Relaxed crystal structures

Ca2Si (Pnma), relaxed in HSE06:
{"group": "Pnma", "cell": {"a": 7.645, "b": 4.825, "c": 9.021}, "sites": [["Ca", "4c", 0.0193, 0.25, 0.1771], ["Ca", "4c", 0.1535, 0.25, 0.5739], ["Si", "4c", 0.2536, 0.25, 0.8947]]}

CaAgSb (Pnma), relaxed in HSE06:
{"group": "Pnma", "cell": {"a": 7.692, "b": 4.59, "c": 8.552}, "sites": [["Ca", "4c", 0.0251, 0.25, 0.1898], ["Ag", "4c", 0.1339, 0.25, 0.56], ["Sb", "4c", 0.2549, 0.25, 0.8802]]}

RbCaSb (P4/nmm), relaxed in HSE06:
{"group": "P4/nmm", "origin": 2, "cell": {"a": 5.394, "c": 8.511}, "sites": [["Ca", "2a", 0.75, 0.25, 0], ["Sb", "2c", 0.25, 0.25, 0.1956], ["Rb", "2c", 0.25, 0.25, 0.635]]}

CaAgAs (P-62m), relaxed in HSE06:
{"group": "P-62m", "cell": {"a": 7.236, "c": 4.287}, "sites": [["Ca", "3f", 0.5868, 0, 0], ["Ag", "3g", 0.2507, 0, 0.5], ["As", "1a", 0, 0, 0], ["As", "2d", "1/3", "2/3", 0.5]]}

Na2Ca3AgAs3 (Amm2), relaxed in HSE06:
{"group": "Amm2", "cell": {"a": 4.359, "b": 13.045, "c": 7.407}, "sites": [["Ca", "2a", 0, 0, 0.585], ["Ca", "4d", 0, 0.2976, 0.7292], ["Ag", "2b", 0.5, 0, 0.2687], ["Na", "4e", 0.5, 0.1208, 0.902], ["As", "2a", 0, 0, 0.0379], ["As", "4e", 0.5, 0.3358, 1.0152]]}

Na2Ca3AgSb3 (Amm2), relaxed in HSE06:
{"group": "Amm2", "cell": {"a": 4.638, "b": 13.801, "c": 7.748}, "sites": [["Ca", "2a", 0, 0, 0.585], ["Ca", "4d", 0, 0.2939, 0.737], ["Ag", "2b", 0.5, 0, 0.2787], ["Na", "4e", 0.5, 0.1197, 0.9139], ["Sb", "2a", 0, 0, 0.0522], ["Sb", "4e", 0.5, 0.3358, 0.0233]]}

NaCa3Ag2Sb3 (Amm2), relaxed in HSE06:
{"group": "Amm2", "cell": {"a": 4.608, "b": 13.049, "c": 7.824}, "sites": [["Ca", "2a", 0, 0, 0.6], ["Ca", "4d", 0, 0.2857, 0.7244], ["Na", "2b", 0.5, 0, 0.2418], ["Ag", "4e", 0.5, 0.1213, 0.8787], ["Sb", "2a", 0, 0, 0.9974], ["Sb", "4e", 0.5, 0.3301, 0.0144]]}

NaCa2AgSb2 (Pmn21), relaxed in HSE06:
{"group": "Pmn2_1", "cell": {"a": 4.645, "b": 7.786, "c": 8.906}, "sites": [["Ca", "2a", 0, 0.786, 0.187], ["Ca", "2a", 0, 0.2802, 0.3159], ["Ag", "2a", 0, 0.8804, 0.5608], ["Na", "2a", 0, 0.3847, 0.9424], ["Sb", "2a", 0, -0.003, 0.8815], ["Sb", "2a", 0, 0.5031, 0.6244]]}

NaCa2AgSb2 (Pmc21), relaxed in HSE06:
{"group": "Pmc2_1", "cell": {"a": 4.642, "b": 8.905, "c": 7.79}, "sites": [["Ca", "2a", 0, 0.9298, 0.028], ["Ca", "2b", 0.5, 0.5587, 0.9664], ["Ag", "2a", 0, 0.3104, 0.1269], ["Na", "2b", 0.5, 0.1888, 0.861], ["Sb", "2a", 0, 0.6208, 0.2502], ["Sb", "2b", 0.5, 0.8617, 0.749]]}

Na2Ca3AuSb3 (Amm2), relaxed in HSE06:
{"group": "Amm2", "cell": {"a": 4.623, "b": 13.785, "c": 7.7}, "sites": [["Ca", "2a", 0, 0, 0.585], ["Ca", "4d", 0, 0.2937, 0.7529], ["Au", "2b", 0.5, 0, 0.2954], ["Na", "4e", 0.5, 0.119, 0.9313], ["Sb", "2a", 0, 0, 0.0754], ["Sb", "4e", 0.5, 0.3359, 0.0385]]}

Na2Ca3CuSb3 (Amm2), relaxed in HSE06:
{"group": "Amm2", "cell": {"a": 4.592, "b": 13.748, "c": 7.671}, "sites": [["Ca", "2a", 0, 0, 0.585], ["Ca", "4d", 0, 0.2881, 0.7664], ["Cu", "2b", 0.5, 0, 0.3112], ["Na", "4e", 0.5, 0.1161, 0.9478], ["Sb", "2a", 0, 0, 0.1147], ["Sb", "4e", 0.5, 0.3382, 0.0489]]}

NaCa2AgAs2 (Pmc21), relaxed in HSE06:
{"group": "Pmc2_1", "cell": {"a": 4.351, "b": 8.543, "c": 7.386}, "sites": [["Ca", "2a", 0, 0.9251, 0.028], ["Ca", "2b", 0.5, 0.5635, 0.9562], ["Ag", "2a", 0, 0.3101, 0.1307], ["Na", "2b", 0.5, 0.1921, 0.8632], ["As", "2a", 0, 0.6191, 0.2443], ["As", "2b", 0.5, 0.8681, 0.7499]]}

NaCa2AgSb2 (P21/m), relaxed in HSE06:
{"group": "P2_1/m", "cell": {"a": 7.835, "b": 4.61, "c": 9.015, "beta": 87.93}, "sites": [["Ca", "2e", 0.026, 0.25, 0.1999], ["Ca", "2e", 0.5409, 0.25, 0.3292], ["Ag", "2e", 0.1289, 0.25, 0.5582], ["Na", "2e", 0.6426, 0.25, 0.9418], ["Sb", "2e", 0.2458, 0.25, 0.8633], ["Sb", "2e", 0.7543, 0.25, 0.6162]]}

CaCuAs (P63/mmc), relaxed in HSE06:
{"group": "P6_3/mmc", "cell": {"a": 4.196, "c": 7.914}, "sites": [["Ca", "2a", 0, 0, 0], ["Cu", "2c", "1/3", "2/3", 0.25], ["As", "2d", "1/3", "2/3", 0.75]]}

Na2Ca3AuSb3 (Amm2), relaxed in LAK:
{"group": "Amm2", "cell": {"a": 4.669, "b": 13.904, "c": 7.751}, "sites": [["Ca", "2a", 0, 0, 0.585], ["Ca", "4d", 0, 0.2951, 0.7531], ["Au", "2b", 0.5, 0, 0.2921], ["Na", "4e", 0.5, 0.1202, 0.932], ["Sb", "2a", 0, 0, 0.0666], ["Sb", "4e", 0.5, 0.3349, 0.0412]]}

Na2Ca3AuSb3 (Imm2), relaxed in HSE06:
{"group": "Imm2", "cell": {"a": 5.006, "b": 15.691, "c": 7.301}, "sites": [["Sb", "2a", 0, 0, 0.025], ["Sb", "4d", 0, 0.3335, 1.0271], ["Au", "2b", 0, 0.5, 0.6928], ["Na", "4d", 0, 0.1717, 0.7795], ["Ca", "2b", 0, 0.5, 0.2515], ["Ca", "4d", 0, 0.1596, 0.2781]]}

Na2Ca3AuSb3 (Amm2), relaxed in HSE06:
{"group": "Amm2", "cell": {"a": 4.868, "b": 14.368, "c": 7.291}, "sites": [["Ca", "2a", 0, 0, 0.585], ["Na", "4d", 0, 0.2879, 0.7786], ["Au", "2b", 0.5, 0, 0.3087], ["Ca", "4e", 0.5, 0.1312, 0.9681], ["Sb", "2a", 0, 0, 0.0668], ["Sb", "4e", 0.5, 0.3436, 0.0459]]}
